Relaxed structures: Fm-3m SrO(100) on F-43m GaAs(100)

5 cells of SrO(100) on 4 of GaAs(100), with [031] along [01-1]; the film is strained by −1.9% and −1.9% in the plane and +1.2% along its normal. The learned potential PET-MAD placed the film on the substrate, for up to three pairs of terminations. DFT then relaxed up to 6 Å on each side of the interface, with the rest of the substrate held and the rest of the film rigid, and the same atoms of each slab alone.

The interface (32 As, 32 Ga, 35 O and 35 Sr atoms), relaxed in r2SCAN+rVV10:
134
Lattice="0 7.9899 0 -7.9899 0 0 0 0 51.84" pbc="T T F"
Ga 0.001 -0.001 6.556
As -3.998 1.708 6.65
Ga -3.994 3.994 6.556
As -0.003 5.703 6.65
As -0.006 2.286 6.65
As -4.001 6.281 6.65
Ga -5.996 1.995 8.158
Ga -2.002 1.996 8.157
Ga -5.997 5.991 8.157
Ga -2.001 5.99 8.158
As -5.991 3.991 9.604
As -2 3.992 9.605
As -5.995 7.987 9.605
As -1.996 7.986 9.604
Ga -3.995 0 11.013
Ga 0 0 11.013
Ga -3.995 3.995 11.013
Ga 0 3.995 11.013
As -3.995 1.998 12.425
As 0 1.998 12.425
As -3.995 5.992 12.425
As 0 5.992 12.425
Ga -5.992 1.998 13.838
Ga -1.998 1.998 13.838
Ga -5.992 5.992 13.838
Ga -1.998 5.992 13.838
As -5.992 0 15.25
As -1.998 0 15.25
As -5.992 3.995 15.25
As -1.998 3.995 15.25
Ga -3.995 0 16.663
Ga 0 0 16.663
Ga -3.995 3.995 16.663
Ga 0 3.995 16.663
As -3.995 1.998 18.075
As 0 1.998 18.075
As -3.995 5.992 18.075
As 0 5.992 18.075
Ga -5.992 1.998 19.487
Ga -1.998 1.998 19.487
Ga -5.992 5.992 19.487
Ga -1.998 5.992 19.487
As -5.992 0 20.9
As -1.998 0 20.9
As -5.992 3.995 20.9
As -1.998 3.995 20.9
Ga -7.985 0.012 22.329
Ga -7.967 3.998 22.307
Ga -4 3.984 22.329
Ga -4.019 7.987 22.307
As -7.922 2.023 23.736
As -4.064 1.973 23.735
As -7.943 5.985 23.725
As -4.043 6.001 23.725
Ga -1.999 1.998 25.017
Ga -1.998 5.994 25.054
Ga -5.993 5.992 25.245
Ga -5.993 1.997 25.308
As -1.414 0.033 26.428
As -2.583 3.965 26.427
As -6.081 4.034 26.784
As -5.906 7.949 26.784
Ga -0.485 4.16 27.412
Ga -3.512 7.821 27.411
O -0.931 4.402 29.271
O -3.066 7.574 29.27
Sr -3.785 5.087 29.368
Sr -0.213 6.891 29.367
Sr -1.999 1.994 29.546
Sr -5.338 0.453 29.847
Sr -6.65 3.533 29.846
O -7.686 1.237 29.936
O -4.301 2.75 29.935
O -5.994 5.989 29.927
O -1.999 1.993 32.239
O -3.545 5.211 32.243
O -0.453 6.766 32.243
O -5.181 0.397 32.339
O -6.807 3.59 32.339
Sr -1.194 4.408 32.256
Sr -5.994 5.988 32.324
Sr -2.803 7.569 32.257
Sr -7.638 1.174 32.352
Sr -4.349 2.813 32.351
Sr -5.195 0.395 34.897
O -7.592 1.194 34.897
Sr -1.999 1.993 34.897
O -4.396 2.792 34.897
Sr -6.793 3.591 34.897
O -1.2 4.39 34.897
Sr -3.597 5.189 34.897
O -5.994 5.988 34.897
Sr -0.401 6.787 34.897
O -2.798 7.586 34.897
O -5.195 0.395 37.503
Sr -7.592 1.194 37.503
O -1.999 1.993 37.503
Sr -4.396 2.792 37.503
O -6.793 3.591 37.503
Sr -1.2 4.39 37.503
O -3.597 5.189 37.503
Sr -5.994 5.988 37.503
O -0.401 6.787 37.503
Sr -2.798 7.586 37.503
Sr -5.195 0.395 40.108
O -7.592 1.194 40.108
Sr -1.999 1.993 40.108
O -4.396 2.792 40.108
Sr -6.793 3.591 40.108
O -1.2 4.39 40.108
Sr -3.597 5.189 40.108
O -5.994 5.988 40.108
Sr -0.401 6.787 40.108
O -2.798 7.586 40.108
O -5.196 0.395 42.709
Sr -7.592 1.194 42.713
O -2 1.993 42.709
Sr -4.396 2.792 42.713
O -6.794 3.591 42.709
Sr -1.2 4.39 42.713
O -3.598 5.189 42.709
Sr -5.994 5.988 42.713
O -0.402 6.787 42.709
Sr -2.798 7.586 42.713
O -7.593 1.189 45.215
O -4.397 2.787 45.215
O -1.201 4.385 45.215
O -5.995 5.983 45.215
O -2.799 7.581 45.215
Sr -5.196 0.393 45.295
Sr -2 1.991 45.295
Sr -6.794 3.589 45.295
Sr -3.598 5.187 45.295
Sr -0.402 6.785 45.295

The strained slab of Fm-3m SrO(100) alone (35 O and 35 Sr atoms), relaxed in r2SCAN+rVV10:
70
Lattice="0 7.9899 0 -7.9899 0 0 0 0 28.8" pbc="T T F"
Sr -5.194 0.395 6.626
Sr -1.998 1.993 6.626
Sr -6.792 3.591 6.626
Sr -3.596 5.189 6.626
Sr -0.4 6.787 6.626
O -7.591 1.193 6.69
O -4.394 2.791 6.69
O -1.199 4.389 6.69
O -5.992 5.987 6.69
O -2.797 7.585 6.69
O -5.193 0.395 9.174
Sr -7.59 1.194 9.201
O -1.998 1.993 9.174
Sr -4.394 2.792 9.201
O -6.791 3.591 9.174
Sr -1.198 4.39 9.201
O -3.595 5.189 9.174
Sr -5.992 5.988 9.201
O -0.4 6.787 9.174
Sr -2.796 7.586 9.201
Sr -5.193 0.396 11.794
O -7.59 1.195 11.794
Sr -1.997 1.994 11.794
O -4.394 2.793 11.794
Sr -6.791 3.592 11.794
O -1.198 4.391 11.794
Sr -3.595 5.19 11.794
O -5.992 5.989 11.794
Sr -0.399 6.788 11.794
O -2.796 7.587 11.794
O -5.193 0.396 14.4
Sr -7.59 1.195 14.4
O -1.997 1.994 14.4
Sr -4.394 2.793 14.4
O -6.791 3.592 14.4
Sr -1.198 4.391 14.4
O -3.595 5.19 14.4
Sr -5.992 5.989 14.4
O -0.399 6.788 14.4
Sr -2.796 7.587 14.4
Sr -5.193 0.396 17.006
O -7.59 1.195 17.006
Sr -1.997 1.994 17.006
O -4.394 2.793 17.006
Sr -6.791 3.592 17.006
O -1.198 4.391 17.006
Sr -3.595 5.19 17.006
O -5.992 5.989 17.006
Sr -0.399 6.788 17.006
O -2.796 7.587 17.006
O -5.194 0.396 19.606
Sr -7.59 1.195 19.61
O -1.998 1.994 19.606
Sr -4.394 2.793 19.61
O -6.792 3.592 19.606
Sr -1.198 4.391 19.61
O -3.596 5.19 19.606
Sr -5.992 5.989 19.61
O -0.4 6.788 19.606
Sr -2.796 7.587 19.61
O -7.591 1.19 22.113
O -4.395 2.788 22.113
O -1.199 4.386 22.113
O -5.993 5.984 22.113
O -2.797 7.582 22.113
Sr -5.194 0.394 22.193
Sr -1.998 1.992 22.193
Sr -6.792 3.59 22.193
Sr -3.596 5.188 22.193
Sr -0.4 6.786 22.193

The interface (32 As, 32 Ga, 35 O and 35 Sr atoms), relaxed in r2SCAN+rVV10:
134
Lattice="0 7.9899 0 -7.9899 0 0 0 0 56" pbc="T T F"
As -3.993 1.977 7.215
As -7.988 5.972 7.215
Ga -5.493 1.994 9
Ga -2.501 1.994 9.007
Ga -6.496 5.989 9.007
Ga -1.498 5.989 9
As -5.992 3.991 10.328
As -1.999 3.994 10.326
As -5.993 7.989 10.326
As -1.997 7.986 10.328
Ga 0 0.022 11.76
Ga -3.995 4.017 11.76
Ga -0.001 3.974 11.758
Ga -3.996 7.969 11.758
As -3.995 1.998 13.174
As 0 1.998 13.174
As -3.995 5.992 13.174
As 0 5.992 13.174
Ga -5.992 1.998 14.587
Ga -1.998 1.998 14.587
Ga -5.992 5.992 14.587
Ga -1.998 5.992 14.587
As -5.992 0 15.999
As -1.998 0 15.999
As -5.992 3.995 15.999
As -1.998 3.995 15.999
Ga -3.995 0 17.412
Ga 0 0 17.412
Ga -3.995 3.995 17.412
Ga 0 3.995 17.412
As -3.995 1.998 18.824
As 0 1.998 18.824
As -3.995 5.992 18.824
As 0 5.992 18.824
Ga -5.992 1.998 20.236
Ga -1.998 1.998 20.236
Ga -5.992 5.992 20.236
Ga -1.998 5.992 20.236
As -5.992 0 21.649
As -1.998 0 21.649
As -5.992 3.995 21.649
As -1.998 3.995 21.649
Ga -3.995 0 23.061
Ga 0 0 23.061
Ga -3.995 3.995 23.061
Ga 0 3.995 23.061
As -7.942 1.994 24.475
As -3.989 1.994 24.458
As -4.022 5.986 24.501
As -0.012 5.988 24.474
Ga -1.984 1.975 25.829
Ga -5.938 1.996 25.927
Ga -6.045 5.968 25.938
Ga -1.994 5.966 25.898
As -1.968 0.004 27.258
As -1.919 3.931 27.271
As -6.034 3.975 27.413
As -6.045 7.981 27.377
Ga -3.92 4.405 28.515
Ga -3.969 7.512 28.522
Ga -0.062 0.619 28.683
Ga -0.037 3.139 28.664
As -3.243 5.963 30.101
As -0.711 1.806 30.74
Sr -6.206 0.788 32.73
O -0.701 1.619 32.653
Sr -1.563 7.123 32.74
Sr -3.183 2.473 32.779
Sr -7.838 4.13 32.797
Sr -4.716 5.619 32.845
O -5.511 3.22 32.946
O -7.11 6.452 32.93
O -3.882 0.063 32.972
O -2.276 4.784 32.996
Sr -3.896 0.023 35.408
O -6.323 0.826 35.356
Sr -0.702 1.616 35.394
O -3.072 2.412 35.371
Sr -5.494 3.207 35.409
O -7.89 3.994 35.362
Sr -2.298 4.815 35.421
O -4.702 5.613 35.414
Sr -7.098 6.426 35.406
O -1.494 7.236 35.36
O -3.895 0.008 37.996
Sr -6.292 0.807 37.996
O -0.699 1.606 37.996
Sr -3.096 2.405 37.996
O -5.493 3.204 37.996
Sr -7.89 4.003 37.996
O -2.297 4.802 37.996
Sr -4.694 5.601 37.996
O -7.091 6.4 37.996
Sr -1.498 7.199 37.996
Sr -3.895 0.008 40.602
O -6.292 0.807 40.602
Sr -0.699 1.606 40.602
O -3.096 2.405 40.602
Sr -5.493 3.204 40.602
O -7.89 4.003 40.602
Sr -2.297 4.802 40.602
O -4.694 5.601 40.602
Sr -7.091 6.4 40.602
O -1.498 7.199 40.602
O -3.895 0.008 43.208
Sr -6.292 0.807 43.208
O -0.699 1.606 43.208
Sr -3.096 2.405 43.208
O -5.493 3.204 43.208
Sr -7.89 4.003 43.208
O -2.297 4.802 43.208
Sr -4.694 5.601 43.208
O -7.091 6.4 43.208
Sr -1.498 7.199 43.208
Sr -3.896 0.008 45.813
O -6.294 0.807 45.808
Sr -0.7 1.606 45.813
O -3.098 2.405 45.808
Sr -5.494 3.204 45.813
O -7.892 4.003 45.808
Sr -2.298 4.802 45.813
O -4.696 5.601 45.808
Sr -7.092 6.4 45.813
O -1.5 7.199 45.808
O -3.896 0.003 48.315
O -0.7 1.601 48.315
O -5.494 3.199 48.315
O -2.298 4.797 48.315
O -7.092 6.395 48.315
Sr -6.293 0.805 48.395
Sr -3.097 2.403 48.395
Sr -7.891 4.001 48.395
Sr -4.695 5.599 48.395
Sr -1.499 7.197 48.395
